Relaxed structures: R-3m LiPb(11-20) on Fm-3m CoSi2(110)

9 cells of LiPb(11-20) on 8 of CoSi2(110), with [1-105] along [001]; the film is strained by +0.6% and +0.2% in the plane and −0.4% along its normal. The learned potential PET-MAD placed the film on the substrate, for up to three pairs of terminations. DFT then relaxed up to 6 Å on each side of the interface, with the rest of the substrate held and the rest of the film rigid, and the same atoms of each slab alone.

The interface (56 Co, 45 Li, 45 Pb and 112 Si atoms), relaxed in r2SCAN+rVV10:
258
Lattice="0 10.6159 0 -15.0131 0 0 0 0 38.4" pbc="T T F"
Co -11.264 0.003 7.488
Co -7.511 0.003 7.488
Co -3.758 0.003 7.488
Co -0.004 0.003 7.488
Co -11.264 5.311 7.488
Co -7.511 5.311 7.488
Co -3.758 5.311 7.488
Co -0.004 5.311 7.488
Si -13.139 1.279 7.557
Si -9.386 1.279 7.557
Si -5.633 1.279 7.557
Si -1.879 1.279 7.557
Si -13.14 4.032 7.552
Si -9.386 4.032 7.552
Si -5.633 4.032 7.552
Si -1.88 4.032 7.552
Si -13.139 6.587 7.557
Si -9.386 6.587 7.557
Si -5.633 6.587 7.557
Si -1.879 6.587 7.557
Si -13.14 9.34 7.552
Si -9.386 9.34 7.552
Si -5.633 9.34 7.552
Si -1.88 9.34 7.552
Si -11.26 1.322 9.331
Si -7.506 1.322 9.331
Si -3.753 1.322 9.331
Si 0 1.322 9.331
Si -11.26 3.993 9.331
Si -7.507 3.993 9.331
Si -3.753 3.993 9.331
Si 0 3.993 9.331
Si -11.26 6.63 9.331
Si -7.506 6.63 9.331
Si -3.753 6.63 9.331
Si 0 6.63 9.331
Si -11.26 9.3 9.331
Si -7.507 9.3 9.331
Si -3.753 9.3 9.331
Si 0 9.3 9.331
Co -13.137 2.656 9.357
Co -9.384 2.656 9.357
Co -5.631 2.656 9.357
Co -1.877 2.656 9.357
Co -13.137 7.964 9.357
Co -9.384 7.964 9.357
Co -5.631 7.964 9.357
Co -1.877 7.964 9.357
Co -11.262 0.001 11.198
Co -7.508 0.001 11.198
Co -3.755 0.001 11.198
Co -0.002 0.001 11.198
Si -13.137 1.327 11.231
Si -9.384 1.327 11.231
Si -5.63 1.327 11.231
Si -1.877 1.327 11.231
Si -13.137 3.986 11.233
Si -9.383 3.986 11.233
Si -5.63 3.986 11.233
Si -1.877 3.986 11.233
Co -11.262 5.309 11.198
Co -7.508 5.309 11.198
Co -3.755 5.309 11.198
Co -0.002 5.309 11.198
Si -13.137 6.635 11.231
Si -9.384 6.635 11.231
Si -5.63 6.635 11.231
Si -1.877 6.635 11.231
Si -13.137 9.294 11.233
Si -9.383 9.294 11.233
Si -5.63 9.294 11.233
Si -1.877 9.294 11.233
Si -11.26 1.327 13.082
Si -7.506 1.327 13.082
Si -3.753 1.327 13.082
Si 0 1.327 13.082
Co -13.136 2.654 13.082
Co -9.383 2.654 13.082
Co -5.63 2.654 13.082
Co -1.877 2.654 13.082
Si -11.26 3.981 13.082
Si -7.506 3.981 13.082
Si -3.753 3.981 13.082
Si 0 3.981 13.082
Si -11.26 6.635 13.082
Si -7.506 6.635 13.082
Si -3.753 6.635 13.082
Si 0 6.635 13.082
Co -13.136 7.962 13.082
Co -9.383 7.962 13.082
Co -5.63 7.962 13.082
Co -1.877 7.962 13.082
Si -11.26 9.289 13.082
Si -7.506 9.289 13.082
Si -3.753 9.289 13.082
Si 0 9.289 13.082
Si -13.132 1.326 14.946
Si -9.385 1.309 14.931
Si -5.624 1.321 14.948
Si -13.133 3.994 14.941
Si -9.384 3.995 14.93
Si -5.625 3.983 14.949
Si -1.875 3.991 14.949
Co -7.505 5.31 14.948
Si -5.627 6.624 14.933
Si -5.626 9.295 14.939
Si -1.879 1.332 14.954
Co -15.009 5.317 14.985
Co -11.259 5.318 14.965
Co -3.748 5.317 14.966
Si -9.382 6.64 14.953
Si -1.87 6.645 14.967
Si -13.134 6.651 14.977
Si -13.135 9.274 14.972
Si -9.386 9.287 14.956
Si -1.87 9.277 14.969
Co -15.011 10.613 14.958
Co -11.264 10.605 14.978
Co -7.504 10.611 14.97
Co -3.745 10.607 14.977
Si -11.247 1.314 16.833
Si -7.493 1.29 16.849
Si -3.758 1.293 16.846
Si -0.023 1.37 16.77
Co -9.362 2.646 16.769
Co -5.616 2.646 16.83
Co -13.121 2.673 16.808
Co -1.912 2.682 16.831
Si -11.228 3.998 16.828
Si -7.503 3.997 16.809
Si -3.77 4.029 16.843
Si -7.507 6.621 16.814
Si -3.748 6.622 16.849
Co -9.401 7.97 16.839
Co -5.633 7.956 16.78
Si -14.98 9.309 16.832
Si -0.001 4.01 16.861
Si -14.999 6.596 16.888
Si -11.243 6.599 16.854
Co -13.121 7.955 16.895
Co -1.846 7.953 16.873
Si -11.273 9.329 16.879
Si -7.517 9.315 16.852
Si -3.741 9.295 16.852
Co -0.004 0.104 18.624
Si -13.133 1.299 18.567
Si -5.61 1.319 18.637
Si -1.933 1.311 18.633
Si -9.371 1.385 18.598
Si -13.104 3.979 18.604
Si -9.359 3.973 18.609
Si -5.637 4.019 18.616
Si -1.899 4.019 18.622
Si -13.081 6.567 18.641
Si -9.364 6.59 18.628
Si -5.626 6.615 18.611
Si -5.638 9.239 18.579
Si -9.409 9.294 18.642
Si -1.829 9.395 18.591
Co -7.499 5.306 18.714
Si -1.881 6.626 18.67
Si -13.165 9.361 18.703
Co -11.219 0.043 18.829
Co -11.24 5.257 18.789
Co -3.741 5.331 18.798
Co -3.796 10.591 18.801
Co -14.998 5.278 18.873
Co -7.504 10.614 18.863
Li -7.388 2.557 20.212
Li -7.57 7.999 20.23
Pb -0.296 2.658 20.681
Pb -14.494 7.309 20.939
Li -3.132 1.295 21.045
Li -13.03 4.686 21.045
Li -1.84 5.478 20.971
Li -4.691 6.912 21.035
Li -11.724 9.146 20.985
Pb -12.099 1.537 21.149
Li -10.068 3.627 21.087
Pb -4.292 3.96 21.119
Li -14.761 10.191 21.093
Pb -5.632 10.261 21.148
Pb -9.136 0.215 21.172
Pb -10.728 6.48 21.156
Pb -2.556 8.851 21.166
Pb -7.398 5.254 21.346
Pb -1.513 0.453 23.515
Li -14.077 2.311 23.502
Pb -8.152 2.834 23.469
Li -2.306 3.371 23.467
Li -12.47 7.056 23.504
Pb -6.578 7.626 23.472
Pb -4.867 1.714 23.639
Pb -11.535 4.098 23.637
Li -5.713 4.696 23.643
Pb -14.89 5.202 23.567
Li -9.055 5.772 23.631
Pb -3.193 6.313 23.601
Li -0.639 8.158 23.564
Pb -9.869 8.711 23.601
Li -4.057 9.264 23.646
Pb -13.164 10.014 23.581
Li -10.626 1.168 23.666
Li -7.352 10.532 23.651
Pb -9.051 0.445 26.026
Li -3.212 1.035 26.026
Pb -12.387 1.625 26.026
Li -6.549 2.214 26.026
Pb -0.71 2.804 26.026
Li -9.885 3.394 26.026
Pb -4.047 3.984 26.026
Li -13.221 4.573 26.026
Pb -7.383 5.163 26.026
Li -1.544 5.753 26.026
Pb -10.719 6.343 26.026
Li -4.881 6.932 26.026
Pb -14.055 7.522 26.026
Li -8.217 8.112 26.026
Pb -2.378 8.702 26.026
Li -11.553 9.291 26.026
Pb -5.715 9.881 26.026
Li -14.889 10.471 26.026
Pb -1.548 0.453 28.542
Li -10.719 1.043 28.459
Pb -4.884 1.633 28.542
Li -14.056 2.222 28.459
Pb -8.22 2.813 28.542
Li -2.379 3.402 28.459
Pb -11.556 3.992 28.542
Li -5.715 4.581 28.459
Pb -14.893 5.172 28.542
Li -9.051 5.761 28.459
Pb -3.216 6.351 28.542
Li -12.387 6.94 28.459
Pb -6.552 7.531 28.542
Li -0.711 8.12 28.459
Pb -9.888 8.71 28.542
Li -4.047 9.299 28.459
Pb -13.224 9.89 28.542
Li -7.383 10.479 28.459
Pb -9.059 0.446 30.977
Li -3.218 1.035 30.976
Pb -12.395 1.626 30.977
Li -6.554 2.214 30.976
Pb -0.718 2.805 30.977
Li -9.891 3.394 30.976
Pb -4.054 3.985 30.977
Li -13.227 4.573 30.976
Pb -7.391 5.164 30.977
Li -1.55 5.753 30.976
Pb -10.727 6.344 30.977
Li -4.886 6.932 30.976
Pb -14.063 7.524 30.977
Li -8.223 8.112 30.976
Pb -2.386 8.703 30.977
Li -11.559 9.291 30.976
Pb -5.723 9.883 30.977
Li -14.895 10.471 30.976

The strained slab of R-3m LiPb(11-20) alone (45 Li and 45 Pb atoms), relaxed in r2SCAN+rVV10:
90
Lattice="0 10.6159 0 -15.0131 0 0 0 0 23.04" pbc="T T F"
Li -8.237 8.011 6.546
Li -14.916 10.345 6.544
Pb -9.063 0.417 6.613
Li -3.231 1.053 6.581
Pb -12.436 1.613 6.61
Li -6.567 2.11 6.559
Pb -0.638 2.734 6.606
Li -9.909 3.385 6.568
Pb -4.144 3.998 6.615
Li -13.241 4.506 6.588
Pb -7.291 5.084 6.602
Li -1.563 5.697 6.554
Pb -10.833 6.365 6.615
Li -4.912 6.902 6.592
Pb -13.978 7.457 6.606
Pb -2.474 8.711 6.614
Li -11.581 9.296 6.591
Pb -5.689 9.843 6.61
Pb -1.471 0.631 8.986
Pb -4.821 1.83 9.019
Pb -8.153 2.983 8.989
Pb -11.484 4.189 9.015
Pb -14.831 5.353 9.002
Li -8.966 5.972 9.049
Pb -3.141 6.543 8.999
Pb -6.496 7.719 9.013
Pb -9.809 8.897 8.989
Pb -13.17 10.084 9.019
Li -7.286 0.093 9.086
Li -10.65 1.271 9.082
Li -13.955 2.473 9.113
Li -2.299 3.617 9.055
Li -5.625 4.838 9.124
Li -12.303 7.199 9.124
Li -0.624 8.338 9.058
Li -3.972 9.547 9.111
Pb -9.041 0.472 11.531
Li -3.202 1.062 11.531
Pb -12.377 1.651 11.531
Li -6.539 2.241 11.531
Pb -0.7 2.831 11.531
Li -9.875 3.421 11.531
Pb -4.036 4.011 11.531
Li -13.211 4.6 11.531
Pb -7.373 5.19 11.531
Li -1.534 5.78 11.531
Pb -10.709 6.37 11.531
Li -4.87 6.959 11.531
Pb -14.045 7.549 11.531
Li -8.207 8.139 11.531
Pb -2.368 8.729 11.531
Li -11.543 9.318 11.531
Pb -5.705 9.908 11.531
Li -14.879 10.498 11.531
Pb -1.537 0.48 14.046
Li -10.709 1.07 13.963
Pb -4.874 1.66 14.046
Li -14.045 2.249 13.963
Pb -8.21 2.84 14.046
Li -2.369 3.429 13.963
Pb -11.546 4.019 14.046
Li -5.705 4.608 13.963
Pb -14.882 5.199 14.046
Li -9.041 5.788 13.963
Pb -3.205 6.378 14.046
Li -12.377 6.967 13.963
Pb -6.542 7.558 14.046
Li -0.7 8.147 13.963
Pb -9.878 8.737 14.046
Li -4.037 9.326 13.963
Pb -13.214 9.917 14.046
Li -7.373 10.506 13.963
Pb -9.049 0.473 16.481
Li -3.208 1.062 16.481
Pb -12.385 1.653 16.481
Li -6.544 2.241 16.481
Pb -0.708 2.832 16.481
Li -9.88 3.421 16.481
Pb -4.044 4.012 16.481
Li -13.217 4.6 16.481
Pb -7.38 5.191 16.481
Li -1.54 5.78 16.481
Pb -10.717 6.371 16.481
Li -4.876 6.959 16.481
Pb -14.053 7.55 16.481
Li -8.212 8.139 16.481
Pb -2.376 8.73 16.481
Li -11.549 9.318 16.481
Pb -5.712 9.909 16.481
Li -14.885 10.498 16.481
